Relaxed surfaces of AgIn5S8 (F-43m)

Miller indices refer to the conventional cell with roughly a = 10.9 Å. A slab's termination, or an adsorbate's site, needn't be the most stable one. Unless it was free, the lattice is the bulk crystal's, which may come from another functional.

A (111) slab (2 Ag, 10 In and 16 S atoms), relaxed in r2SCAN+rVV10 with the first 11 atoms held:
28
Lattice="7.6632 0 0 -3.8316 6.6365 0 0 0 26.0239" pbc="T T F"
S 0 4.424 11.65
S 2.051 1.184 11.73
S 5.612 1.184 11.73
S 3.832 4.268 11.73
In 0 0 12.567
In 3.832 2.212 13.457
Ag 0 4.424 14.131
S 3.832 0.127 14.958
S 2.026 3.255 14.958
S 5.637 3.255 14.958
S 0 0 15.079
In 0 4.424 7.238
Ag 0 0 8.402
S 0 2.368 8.648
S -1.781 5.453 8.648
S 1.781 5.453 8.648
S 3.832 2.212 8.861
In -1.913 3.32 10.185
In 1.913 3.32 10.185
In 0 6.633 10.185
In 1.958 1.13 16.587
In 5.706 1.13 16.587
In 3.832 4.376 16.587
In 0 4.424 17.338
S 3.832 2.212 17.949
S 0 2.089 17.971
S -2.023 5.592 17.971
S 2.023 5.592 17.971

A (100) slab (6 Ag, 30 In and 48 S atoms), relaxed in r2SCAN+rVV10 with the first 30 atoms held:
84
Lattice="7.6632 0 0 0 15.3264 0 0 0 30.6561" pbc="T T F"
Ag 3.832 3.832 12.619
Ag 3.832 11.495 12.619
S 0 1.781 13.878
S 0 5.883 13.878
S 0 9.444 13.878
S 0 13.546 13.878
In 2.004 0 14.036
In 5.659 0 14.036
In 2.004 7.663 14.036
In 5.659 7.663 14.036
S 3.832 1.806 14.051
S 3.832 5.858 14.051
S 3.832 9.469 14.051
S 3.832 13.521 14.051
In 0 3.832 15.328
In 0 11.495 15.328
S 2.026 0 16.605
S 5.637 0 16.605
In 3.832 1.828 16.62
In 3.832 5.836 16.62
S 2.026 7.663 16.605
S 5.637 7.663 16.605
In 3.832 9.491 16.62
In 3.832 13.499 16.62
S 2.051 3.832 16.778
S 5.612 3.832 16.778
S 2.051 11.495 16.778
S 5.612 11.495 16.778
Ag 0 0 18.037
Ag 0 7.663 18.037
Ag 0 0.001 8.088
S 3.832 5.654 8.293
S 3.832 9.672 8.291
S 3.832 2.13 8.368
S 3.832 13.197 8.366
S 0 2.271 8.473
S 0 13.056 8.468
S 0 5.641 8.583
S 0 9.687 8.578
In 1.968 3.954 8.825
In 5.695 3.954 8.825
In 1.969 11.373 8.822
In 5.695 11.373 8.822
In 3.832 0 9.74
In 3.832 7.664 9.811
In 0 9.607 11.145
In 0 13.346 11.147
In 0 1.981 11.154
In 0 5.719 11.152
S 1.778 -0.001 11.282
S 5.885 -0.001 11.282
S 1.768 3.835 11.302
S 5.895 3.835 11.302
S 1.809 7.665 11.343
S 5.854 7.665 11.343
S 1.768 11.491 11.3
S 5.895 11.491 11.3
S 3.832 2.034 19.322
S 3.832 5.628 19.323
S 0 9.729 19.344
S 0 13.261 19.345
S 0 2.061 19.366
S 0 5.601 19.366
S 3.832 9.704 19.361
S 3.832 13.287 19.36
In 1.874 3.831 19.534
In 5.79 3.831 19.534
In 1.869 11.495 19.485
In 5.794 11.495 19.485
In 3.832 0.035 20.879
In 3.832 7.628 20.878
In 0 9.391 21.797
In 0 13.599 21.798
In 0 1.99 21.864
In 0 5.673 21.863
S 1.789 3.831 22.121
S 5.874 3.831 22.121
S 1.578 11.495 22.125
S 6.085 11.495 22.125
S 1.767 0.039 22.332
S 5.896 0.039 22.332
S 1.767 7.624 22.331
S 5.896 7.624 22.331
Ag 3.832 11.495 22.561

A (100) slab (4 Ag, 20 In and 32 S atoms), relaxed in r2SCAN+rVV10 with the first 26 atoms held:
56
Lattice="7.6617 0 0 0 15.3233 0 0 0 25.2352" pbc="T T F"
In 0 2.005 11.2
S 1.806 3.831 11.186
S 5.855 3.831 11.186
In 0 5.657 11.2
In 0 9.666 11.2
S 1.806 11.492 11.186
S 5.855 11.492 11.186
In 0 13.319 11.2
S 1.78 0 11.359
S 5.882 0 11.359
S 1.78 7.662 11.359
S 5.882 7.662 11.359
Ag 3.831 3.831 12.618
Ag 3.831 11.492 12.618
S 0 1.78 13.876
S 0 5.882 13.876
S 0 9.441 13.876
S 0 13.544 13.876
In 2.005 0 14.035
In 5.657 0 14.035
S 3.831 1.806 14.049
S 3.831 5.855 14.049
In 2.005 7.662 14.035
In 5.657 7.662 14.035
S 3.831 9.468 14.049
S 3.831 13.517 14.049
Ag 0 0 8.072
S 3.831 2.113 8.34
S 3.831 5.675 8.259
S 3.831 9.649 8.259
S 3.831 13.211 8.34
S 0 2.261 8.467
S 0 13.062 8.467
S 0 5.655 8.573
S 0 9.668 8.573
In 1.956 3.966 8.72
In 5.706 3.966 8.72
In 1.956 11.357 8.72
In 5.706 11.357 8.72
In 3.831 0 9.759
In 3.831 7.662 9.841
In 0 3.864 15.434
In 0 11.46 15.434
In 3.831 2.102 16.496
In 3.831 5.843 16.53
In 3.831 9.481 16.53
In 3.831 13.221 16.496
S 2.246 0 16.725
S 5.415 0 16.725
S 2.026 7.662 16.689
S 5.635 7.662 16.689
S 2.044 3.875 16.941
S 5.617 3.875 16.941
S 2.044 11.449 16.941
S 5.617 11.449 16.941
Ag 0 0 17.162

A (110) slab (3 Ag, 15 In and 24 S atoms), relaxed in r2SCAN+rVV10:
42
Lattice="7.6617 0 0 0 10.8352 0 0 0 26.1642" pbc="T T F"
S 0 6.616 7.164
S 0 1.723 7.336
In 0 4.262 7.763
In 0 8.119 9.141
S 2.05 9.626 9.112
S 5.611 9.626 9.112
In 1.637 1.262 9.352
In 6.025 1.262 9.352
S 1.879 3.834 9.353
S 5.783 3.834 9.353
Ag 3.831 5.153 9.776
S 3.831 1.287 10.95
In 3.831 9.496 11.101
S 0 1.451 11.238
In 0 4.025 11.18
S 0 6.677 11.292
S 3.831 6.953 11.287
In 3.831 2.644 13.082
S 1.84 4.2 13.082
S 5.822 4.2 13.082
In 1.973 6.933 13.082
In 5.688 6.933 13.082
S 2.12 9.458 13.082
S 5.542 9.458 13.082
Ag 0 10.577 13.082
S 0 1.451 14.926
S 0 6.677 14.873
S 3.831 6.953 14.877
In 0 4.025 14.984
In 3.831 9.496 15.064
S 3.831 1.287 15.214
Ag 3.831 5.153 16.388
In 1.637 1.262 16.812
In 6.025 1.262 16.812
S 1.879 3.834 16.812
S 5.783 3.834 16.812
In 0 8.119 17.023
S 2.05 9.626 17.053
S 5.611 9.626 17.053
In 0 4.262 18.401
S 0 1.723 18.828
S 0 6.616 19

A (100) slab (2 Ag, 10 In and 16 S atoms), relaxed in r2SCAN+rVV10 with the first 14 atoms held:
28
Lattice="7.6617 0 0 0 7.6617 0 0 0 23.9769" pbc="T T F"
In 0 3.831 9.909
In 2.005 0 11.2
In 5.657 0 11.2
S 3.831 1.806 11.186
S 3.831 5.855 11.186
S 0 1.78 11.359
S 0 5.882 11.359
Ag 3.831 3.831 12.618
S 1.78 0 13.876
S 5.882 0 13.876
In 0 2.005 14.035
S 1.806 3.831 14.049
S 5.855 3.831 14.049
In 0 5.657 14.035
Ag 0 0 8.032
S 2.01 3.831 8.285
S 5.652 3.831 8.285
S 2.24 0 8.473
S 5.422 0 8.473
In 3.831 2.052 8.744
In 3.831 5.609 8.744
In 3.831 0 15.517
In 1.864 3.831 16.542
In 5.797 3.831 16.542
S 0 2.038 16.661
S 0 5.624 16.661
S 3.831 2.09 16.905
S 3.831 5.571 16.905

A (311) slab (4 Ag, 20 In and 32 S atoms), relaxed in r2SCAN+rVV10 with the first 20 atoms held:
56
Lattice="7.6617 0 0 -3.8308 12.7054 0 0 0 28.2183" pbc="T T F"
In 3.831 1.047 12.024
S 2.051 2.929 12.735
S 5.61 2.929 12.735
S 0 9.372 12.799
S 3.831 9.322 12.967
Ag 0 6.93 13.23
In -1.826 11 13.582
In 1.826 11 13.582
In 3.831 4.674 13.734
In 0 2.31 14.047
S 0 12.64 14.339
S 2.025 6.32 14.525
S 5.637 6.32 14.525
S 3.831 12.542 14.484
In 3.831 7.978 15.291
S -2.051 9.859 16.002
S 2.051 9.859 16.002
S 3.831 3.597 16.066
S 0 3.547 16.234
Ag 3.831 1.155 16.497
In 0 4.019 7.549
S 1.899 5.424 7.923
S 5.763 5.424 7.923
In 0 6.931 9.097
S 0 2.404 9.348
S -1.783 8.787 9.328
S 1.783 8.787 9.328
S 3.831 2.419 9.724
In 1.976 4.036 10.291
In 5.686 4.036 10.291
Ag 0 0.159 10.354
In 0 10.237 10.497
In 3.831 8.184 10.724
S 0 5.514 11.133
S 3.831 5.722 11.209
S -1.735 12.038 11.182
S 1.735 12.038 11.182
In 1.874 5.223 16.899
In 5.787 5.223 16.899
In 3.831 11.532 17.012
In 0 9.229 17.407
S 3.831 6.737 17.56
S 1.733 0.609 17.68
S 5.929 0.609 17.68
S 0 6.815 17.84
In 0 2.352 18.75
In 3.831 2.691 19.064
Ag 3.831 8.401 19.128
S 1.83 4.064 19.247
S 5.831 4.064 19.247
S 3.831 10.656 19.53
S 0 10.491 19.569
In -1.876 12.301 19.965
In 1.876 12.301 19.965
S 0 0.999 20.939
S 3.831 1.018 20.939

A (310) slab (6 Ag, 30 In and 48 S atoms), relaxed in r2SCAN+rVV10 with the first 34 atoms held:
84
Lattice="10.8352 0 0 0 17.132 0 0 0 26.6354" pbc="T T F"
S 1.258 3.548 11.544
In 9.418 3.347 11.644
S 1.432 12.09 11.556
In 4 12.072 11.565
S 6.849 3.329 11.653
S 6.676 11.871 11.665
S 9.577 5.935 12.34
In 1.418 14.522 12.381
S 3.986 14.513 12.363
In 2.709 1.713 12.461
In 1.418 6.036 12.541
Ag 0 10.279 12.461
S 3.986 6.045 12.559
S 9.577 14.623 12.583
S 6.849 0.098 13.269
In 9.418 0.08 13.278
S 6.676 8.688 13.257
S 1.432 8.468 13.367
In 4 8.486 13.358
S 1.258 17.01 13.378
In 6.835 2.53 14.094
S 9.404 2.521 14.077
S 4.159 11.075 14.053
In 8.126 6.853 14.174
Ag 5.418 15.419 14.174
S 4.159 2.631 14.296
In 6.835 11.176 14.254
S 9.404 11.185 14.272
S 1.432 5.237 14.982
In 4 5.219 14.991
S 1.258 13.827 14.97
S 6.676 5.018 15.092
S 6.849 13.608 15.08
In 9.418 13.626 15.071
S 4.202 7.754 7.198
S 9.077 8.188 7.206
In 6.539 8.3 7.624
S 1.143 10.573 8.005
S 6.768 10.666 8.334
In 9.376 10.531 8.389
S 9.606 13.044 8.765
In 2.655 8.723 8.87
S 3.963 12.948 9.076
In 1.401 12.887 9.191
In 9.623 7.376 9.642
S 6.611 15.584 9.668
S 7.086 7.012 9.792
S 1.203 6.838 9.86
S 1.439 15.378 9.899
In 4.003 15.351 10.024
S 4.166 0.833 10.569
In 6.747 9.501 10.627
In 8.092 13.784 10.614
S 9.306 0.963 10.744
S 9.307 9.58 10.74
In 6.738 0.73 10.878
S 4.129 9.478 10.904
Ag 5.907 5.501 11.213
Ag 0.345 3.169 15.49
In 1.256 7.748 15.756
S 9.597 16.154 15.843
S 3.958 16.17 15.935
In 1.403 16.273 15.898
In 2.703 11.953 15.958
S 9.555 7.665 16.183
In 9.528 10.182 16.518
S 3.581 7.113 16.607
Ag 5.189 8.751 16.587
S 1.65 1.614 16.741
S 6.853 10.356 16.718
In 4.229 1.356 16.796
S 6.686 1.812 16.784
S 1.264 10.119 16.931
In 6.599 12.907 17.435
S 9.107 12.406 17.708
In 8.156 17.115 17.746
S 4.118 12.794 17.911
In 4.187 15.426 18.311
Ag 10.801 13.744 18.449
S 1.615 15.325 18.462
S 6.688 15.196 18.702
In 1.209 0.598 18.989
S 3.756 0.697 19.342
S 9.678 0.856 19.513
